Relaxed structures from a DFT study of an O vacancy holding one H in amorphous In-Ga-Zn oxide (In:Ga:Zn = 1:3:2)

They can include metastable forms and reference structures, such as a clean host or a free molecule. Learned potentials proposed many of the starting structures, and made any amorphous part.

A periodic cell (Ga36HIn12O95Zn24, charge +1), relaxed in HSE06:
168
Lattice="12.9185 0 0 0 12.9185 0 0 0 12.9185" pbc="T T T"
O 2.492 2.272 0.021
O 10.722 11.743 0.224
Ga 10.719 4.509 0.29
O 2.093 5.169 0.381
Zn 4.815 8.856 0.524
Zn 6.441 1.319 0.689
O 6.622 3.177 0.662
Zn 6.939 6.634 0.665
O 4.754 10.911 0.698
O 7.159 12.383 0.683
Ga 11.084 1.953 0.862
O 1.322 7.9 0.953
H 0.452 3.544 1.217
O 0.611 10.838 1.208
In 2.701 11.316 1.178
O 12.529 0.797 1.332
O 11.52 8.145 1.282
O 8.614 9.88 1.431
Ga 12.078 11.939 1.425
In 9.051 12.1 1.406
Zn 1.427 1.427 1.479
O 5.366 5.624 1.519
O 9.777 1.188 1.931
Ga 5.592 3.912 2.026
O 10.483 5.288 1.985
Ga 5.833 11.962 1.951
O 0.643 3.31 2.139
O 7.819 7.257 2.165
Ga 0.022 7.405 2.158
O 2.549 0.129 2.316
Zn 10.24 9.2 2.315
In 2.233 4.822 2.421
O 5.103 8.381 2.375
O 5.941 0.84 2.591
O 3.871 3.45 2.741
Ga 11.881 4.388 2.849
Zn 7.049 8.928 2.816
O 0.266 5.725 2.889
O 2.643 10.183 2.932
O 11.426 10.855 2.889
Ga 5.028 6.687 2.978
Zn 9.238 6.41 3.117
O 6.02 10.745 3.255
Zn 0.588 10.359 3.381
O 8.734 11.813 3.443
O 6.648 3.674 3.514
O 3.2 6.348 3.463
Zn 2.669 8.292 3.455
O 0.601 8.398 3.614
Zn 10.004 1.728 3.833
O 10.103 8.07 3.877
Ga 6.701 1.838 3.959
Zn 4.262 10.368 4.146
Ga 2.392 12.749 4.132
O 11.081 3.474 4.19
Ga 10.338 11.577 4.239
Ga 3.721 2.658 4.436
O 6.019 6.41 4.474
O 11.097 0.238 4.645
Zn 7.352 11.159 4.62
O 0.797 11.921 4.602
O 2.276 1.548 4.774
O 8.288 1.672 4.781
O 8.835 5.317 4.761
Ga 7.036 4.922 4.944
O 7.456 9.117 4.876
O 3.884 12.077 4.871
O 3.916 8.679 5.033
Zn 12.845 7.418 5.14
O 5.285 1.935 5.196
Ga 9.245 8.757 5.315
Ga 10.429 4.694 5.502
Zn 3.141 5.736 5.503
O 2.949 3.883 5.553
O 9.915 10.495 5.669
Ga 12.581 12.901 5.677
O 11.723 5.987 5.853
In 5.808 8.084 5.896
O 6.752 12.227 6.085
Zn 4.796 0.117 6.203
O 1.521 6.704 6.179
O 12.561 8.911 6.412
Zn 8.034 0.81 6.498
O 6.238 4.317 6.465
O 12.743 1.537 6.554
In 1.805 2.414 6.727
O 4.239 6.704 6.788
O 9.502 7.925 6.915
In 2.787 8.212 6.874
O 2.306 10.231 7.046
Ga 5.483 2.77 7.138
O 10.335 3.839 7.113
O 9.744 0.299 7.219
Zn 0.276 5.499 7.186
O 6.95 6.949 7.211
O 3.881 1.646 7.311
O 12.446 11.768 7.32
O 5.493 9.662 7.373
Ga 0.533 10.178 7.384
Ga 6.428 11.228 7.619
In 10.122 11.245 7.642
In 10.845 1.946 7.686
O 6.846 1.692 7.844
In 11.405 7.893 7.779
O 0.829 3.84 7.87
In 5.516 5.768 8.098
O 4.871 12.226 8.139
Ga 8.303 7.506 8.252
O 8.079 11.028 8.372
O 4.928 3.862 8.637
O 1.641 1.378 8.715
Zn 10.539 5.004 8.677
O 12.182 6.29 8.738
O 10.673 9.558 8.732
In 3.876 10.388 8.673
Zn 0.186 0.058 8.809
Ga 3.402 0.62 8.831
O 3.048 8.47 8.987
O 0.332 9.428 9.133
O 9.127 6.142 9.197
O 12.006 1.564 9.387
O 9.286 2.224 9.41
Ga 0.386 2.932 9.42
Ga 7.575 1.623 9.538
O 2.644 11.912 9.502
O 7.785 8.364 9.799
O 5.429 6.883 9.898
O 11.544 3.987 10.015
Ga 1.633 8.504 10.12
Ga 11.714 10.171 10.128
Ga 8.478 11.465 10.118
O 10.292 11.654 10.054
O 3.922 1.587 10.349
Ga 4.92 3.144 10.288
O 7.347 0.002 10.402
Ga 6.078 8.542 10.441
O 5.253 10.203 10.408
O 12.798 11.782 10.528
Zn 12.761 5.567 10.623
O 6.715 2.849 10.716
Ga 10.384 2.768 10.751
O 1.114 3.908 10.802
Zn 8.366 6.676 10.863
O 1.265 6.952 11.022
Ga 1.651 11.465 10.964
Zn 11.19 12.682 11.429
O 4.153 4.271 11.494
O 1.856 9.741 11.531
Zn 4.944 6.06 11.565
O 11.842 9.051 11.604
O 7.881 10.632 11.615
In 6.013 11.699 11.745
O 7.019 5.627 11.931
O 10.815 1.513 11.994
Ga 2.427 3.865 12.026
O 9.328 3.882 12.022
Ga 3.433 0.982 12.053
Ga 7.481 3.865 12.082
O 11.555 5.89 12.236
O 9.232 7.741 12.268
O 2.324 12.463 12.334
O 6.496 8.396 12.409
O 5.08 0.477 12.531
O 3.909 7.439 12.462
Ga 11.027 7.631 12.479
Ga 2.197 6.909 12.618
Ga 8.189 9.193 12.693
Zn 0.393 9.369 12.868

A periodic cell (Ga36HIn12O95Zn24, charge +1), relaxed in r2SCAN:
168
Lattice="12.9185 0 0 0 12.9185 0 0 0 12.9185" pbc="T T T"
O 2.479 2.342 0.161
O 2.022 5.216 0.334
O 10.785 11.807 0.261
Zn 4.782 8.824 0.46
Zn 8.102 6.347 0.577
Zn 6.427 1.267 0.731
O 6.569 3.125 0.663
O 4.698 10.914 0.696
O 7.124 12.333 0.676
Ga 11.148 2.13 0.943
Ga 11.153 4.777 0.906
O 1.236 7.916 0.882
O 11.461 8.248 1.142
O 0.559 10.884 1.173
In 2.637 11.35 1.208
O 8.588 9.812 1.366
In 9.053 12.148 1.355
O 12.549 0.971 1.534
O 9.528 5.475 1.495
Ga 12.129 12.091 1.494
O 4.899 5.403 1.637
O 9.737 1.239 1.841
Zn 1.424 1.764 1.848
Ga 5.792 11.906 1.95
Ga 12.827 7.34 2.029
Ga 5.607 3.799 2.092
In 2.709 4.781 2.247
O 12.302 5.588 2.238
O 7.404 7.216 2.176
O 4.719 8.264 2.301
Zn 10.319 9.297 2.262
O 2.441 0.163 2.356
O 5.962 0.759 2.631
Ga 5.636 6.749 2.654
O 3.982 3.125 2.754
Zn 7.277 9.111 2.762
O 1.139 3.467 2.897
O 2.564 10.129 2.938
O 11.423 10.89 2.882
Zn 9.14 6.415 3.143
Zn 2.907 8.155 3.2
O 6.007 10.628 3.212
Zn 0.562 10.238 3.372
O 8.696 11.735 3.385
O 6.727 3.627 3.536
O 0.361 8.302 3.508
Ga 12.586 4.306 3.598
O 2.624 6.282 3.604
Zn 9.962 1.686 3.75
O 9.919 8.1 3.745
Ga 6.681 1.784 4.003
O 11.021 3.358 3.996
Zn 4.203 10.316 4.134
Ga 10.3 11.567 4.222
Ga 2.352 12.67 4.151
O 5.987 6.333 4.41
Ga 3.662 2.569 4.476
O 11.064 0.229 4.611
Zn 7.294 11.167 4.611
O 0.761 11.828 4.639
O 8.292 1.604 4.778
O 8.845 5.333 4.764
O 3.92 12.053 4.806
O 2.251 1.44 4.885
O 7.454 9.111 4.851
Ga 7.031 4.894 4.966
O 3.906 8.651 5.011
O 12.161 5.438 5.145
Zn 0.063 7.356 5.112
O 5.27 1.883 5.251
Ga 10.427 4.543 5.319
Ga 9.24 8.747 5.305
Zn 3.078 5.685 5.418
Ga 12.552 12.897 5.642
O 3.103 3.807 5.706
O 9.893 10.482 5.654
In 5.778 8.039 5.812
O 6.712 12.198 6.077
Zn 4.731 0.067 6.231
O 1.485 6.685 6.287
O 12.523 8.9 6.302
Zn 7.96 0.802 6.511
O 12.699 1.536 6.534
O 6.298 4.285 6.507
O 4.227 6.646 6.73
In 1.802 2.379 6.768
In 2.818 8.19 6.846
O 9.598 7.845 6.857
O 10.381 3.908 7.021
O 2.295 10.229 6.989
Ga 5.385 2.764 7.092
O 6.965 6.94 7.124
O 9.704 0.335 7.165
Zn 0.314 5.455 7.187
Ga 0.517 10.191 7.261
O 12.392 11.762 7.302
O 3.809 1.568 7.359
O 5.473 9.607 7.373
In 10.811 1.984 7.613
Ga 6.388 11.189 7.62
In 10.077 11.299 7.605
O 6.767 1.687 7.813
O 0.785 3.8 7.878
In 11.468 8.051 7.878
In 5.522 5.749 8.059
O 4.846 12.201 8.137
Ga 8.315 7.517 8.167
O 8.05 11.106 8.368
O 4.742 3.871 8.54
O 12.077 6.255 8.546
Zn 10.461 5.026 8.638
In 3.824 10.38 8.641
Zn 0.089 0.045 8.816
O 1.541 1.359 8.772
O 10.523 9.629 8.761
Ga 3.324 0.597 8.886
O 3 8.455 8.981
O 0.204 9.378 9.018
O 9.015 6.11 9.161
O 9.251 2.254 9.34
O 11.903 1.594 9.391
Ga 0.373 2.896 9.431
Ga 7.517 1.681 9.491
O 2.565 11.883 9.466
O 7.756 8.417 9.697
O 5.55 6.81 9.919
O 11.486 4.046 9.989
Ga 1.53 8.492 10.058
Ga 11.627 10.257 10.112
Ga 8.464 11.587 10.1
O 10.282 11.788 10.064
Ga 4.731 3.179 10.2
O 5.219 10.256 10.33
O 7.314 0.093 10.427
O 3.778 1.606 10.399
Ga 6.027 8.584 10.353
O 12.767 11.798 10.514
O 6.545 2.908 10.567
Ga 10.458 2.67 10.658
Zn 12.698 5.484 10.717
Zn 8.079 6.667 10.715
O 1.065 3.866 10.82
O 1.15 6.927 10.941
Ga 1.622 11.465 10.973
O 4.107 4.311 11.482
O 11.719 9.063 11.514
O 1.714 9.715 11.477
Zn 11.209 12.748 11.488
O 7.908 10.717 11.588
Zn 4.978 6.098 11.672
In 5.961 11.715 11.726
O 9.051 3.524 11.89
O 11.019 1.625 12.045
Ga 7.217 3.809 12.005
O 7.004 5.624 12.039
Ga 2.377 3.872 12.055
Ga 3.368 1.034 12.161
O 9.083 7.675 12.239
O 11.56 5.912 12.32
O 3.826 7.481 12.334
O 6.395 8.526 12.267
O 2.308 12.462 12.325
Ga 10.929 7.629 12.391
O 5.045 0.508 12.539
Ga 2.118 6.937 12.541
Ga 8.08 9.221 12.593
H 9.377 3.485 12.801
Zn 0.241 9.4 12.865

A periodic cell (Ga36HIn12O95Zn24, charge +1), relaxed in HSE06:
168
Lattice="12.9185 0 0 0 12.9185 0 0 0 12.9185" pbc="T T T"
O 2.492 2.325 0.146
O 2.046 5.204 0.339
O 10.774 11.82 0.279
Zn 4.779 8.82 0.458
Zn 8.098 6.358 0.575
Zn 6.402 1.263 0.724
O 6.553 3.124 0.663
O 4.684 10.924 0.706
O 7.13 12.331 0.671
Ga 11.143 2.121 0.938
Ga 11.135 4.785 0.913
O 1.215 7.897 0.866
O 11.452 8.25 1.144
O 0.562 10.891 1.166
In 2.633 11.364 1.22
O 8.581 9.814 1.358
In 9.047 12.161 1.364
O 12.544 0.967 1.526
O 9.517 5.481 1.5
Ga 12.129 12.088 1.497
O 4.899 5.4 1.665
O 9.738 1.236 1.841
Zn 1.419 1.765 1.836
Ga 5.798 11.899 1.936
Ga 12.815 7.34 2.024
Ga 5.605 3.796 2.098
O 12.295 5.588 2.232
O 7.397 7.218 2.176
In 2.71 4.781 2.256
O 4.73 8.261 2.301
Zn 10.313 9.304 2.26
O 2.431 0.163 2.365
O 5.965 0.751 2.624
Ga 5.639 6.748 2.663
O 3.98 3.134 2.767
Zn 7.284 9.113 2.768
O 1.135 3.477 2.887
O 2.564 10.124 2.929
O 11.428 10.895 2.883
Zn 9.123 6.416 3.152
Zn 2.933 8.151 3.209
O 6.008 10.637 3.208
Zn 0.57 10.232 3.374
O 8.71 11.716 3.379
O 6.722 3.625 3.54
O 0.345 8.296 3.503
Ga 12.58 4.306 3.587
O 2.634 6.278 3.602
O 9.88 8.118 3.745
Zn 9.963 1.682 3.751
Ga 6.674 1.783 3.996
O 11.024 3.355 3.995
Zn 4.198 10.324 4.128
Ga 10.309 11.564 4.221
Ga 2.347 12.681 4.159
O 6.006 6.343 4.415
Ga 3.663 2.575 4.487
O 11.063 0.222 4.628
Zn 7.292 11.177 4.605
O 0.759 11.838 4.638
O 8.281 1.584 4.764
O 8.849 5.317 4.768
O 3.902 12.052 4.818
O 2.258 1.445 4.896
O 7.438 9.122 4.862
Ga 7.032 4.894 4.968
O 3.917 8.659 5.023
O 12.161 5.431 5.131
Zn 0.068 7.356 5.113
O 5.272 1.887 5.249
Ga 10.435 4.534 5.319
Ga 9.221 8.763 5.308
Zn 3.068 5.687 5.426
O 3.086 3.808 5.705
O 9.891 10.49 5.655
Ga 12.554 12.894 5.651
In 5.775 8.043 5.819
O 6.717 12.196 6.083
Zn 4.737 0.07 6.226
O 1.488 6.697 6.293
O 12.52 8.899 6.307
Zn 7.969 0.804 6.51
O 12.708 1.528 6.546
O 6.29 4.288 6.501
O 4.223 6.652 6.734
In 1.81 2.378 6.771
In 2.823 8.191 6.85
O 9.572 7.869 6.862
O 10.39 3.89 7.015
O 2.286 10.211 7.003
Ga 5.402 2.764 7.101
O 6.944 6.941 7.128
O 9.713 0.341 7.182
Zn 0.321 5.459 7.197
Ga 0.511 10.182 7.273
O 12.401 11.76 7.302
O 3.823 1.577 7.362
O 5.472 9.613 7.38
In 10.823 1.982 7.619
Ga 6.388 11.191 7.623
In 10.069 11.305 7.596
O 6.785 1.698 7.82
O 0.811 3.802 7.882
In 11.445 8.064 7.856
In 5.509 5.754 8.055
O 4.842 12.197 8.133
Ga 8.299 7.5 8.165
O 8.053 11.115 8.367
O 4.773 3.874 8.548
O 12.043 6.27 8.493
Zn 10.458 5.026 8.632
In 3.826 10.38 8.641
O 10.545 9.653 8.74
Zn 0.094 0.053 8.815
O 1.555 1.358 8.764
Ga 3.335 0.594 8.88
O 2.993 8.465 8.976
O 0.201 9.368 9.021
O 8.991 6.093 9.149
O 11.919 1.614 9.383
O 9.264 2.254 9.351
Ga 0.396 2.895 9.426
Ga 7.531 1.685 9.498
O 2.579 11.883 9.47
O 7.753 8.407 9.69
O 5.543 6.823 9.905
O 11.486 4.06 9.994
Ga 1.527 8.484 10.054
Ga 11.635 10.258 10.109
Ga 8.47 11.586 10.098
O 10.284 11.774 10.084
Ga 4.743 3.172 10.201
Ga 6.033 8.589 10.35
O 5.224 10.259 10.328
O 7.325 0.092 10.419
O 3.785 1.603 10.391
O 12.773 11.798 10.508
O 6.55 2.898 10.581
Ga 10.468 2.682 10.661
Zn 8.089 6.67 10.715
O 1.067 3.846 10.834
Zn 12.703 5.458 10.766
O 1.157 6.916 10.937
Ga 1.626 11.459 10.966
O 4.103 4.308 11.465
O 11.713 9.069 11.515
O 1.706 9.712 11.463
Zn 11.206 12.743 11.499
Zn 4.973 6.101 11.646
O 7.89 10.71 11.572
In 5.97 11.716 11.71
O 9.05 3.514 11.903
O 11.024 1.628 12.038
Ga 7.221 3.807 12.014
O 7.011 5.618 12.033
Ga 3.372 1.017 12.144
Ga 2.388 3.861 12.058
O 9.081 7.687 12.237
O 11.546 5.922 12.331
O 3.821 7.47 12.341
O 6.393 8.53 12.262
O 2.317 12.447 12.321
Ga 10.925 7.641 12.395
O 5.049 0.49 12.513
Ga 2.117 6.924 12.54
Ga 8.073 9.228 12.591
H 9.379 3.472 12.808
Zn 0.251 9.399 12.86
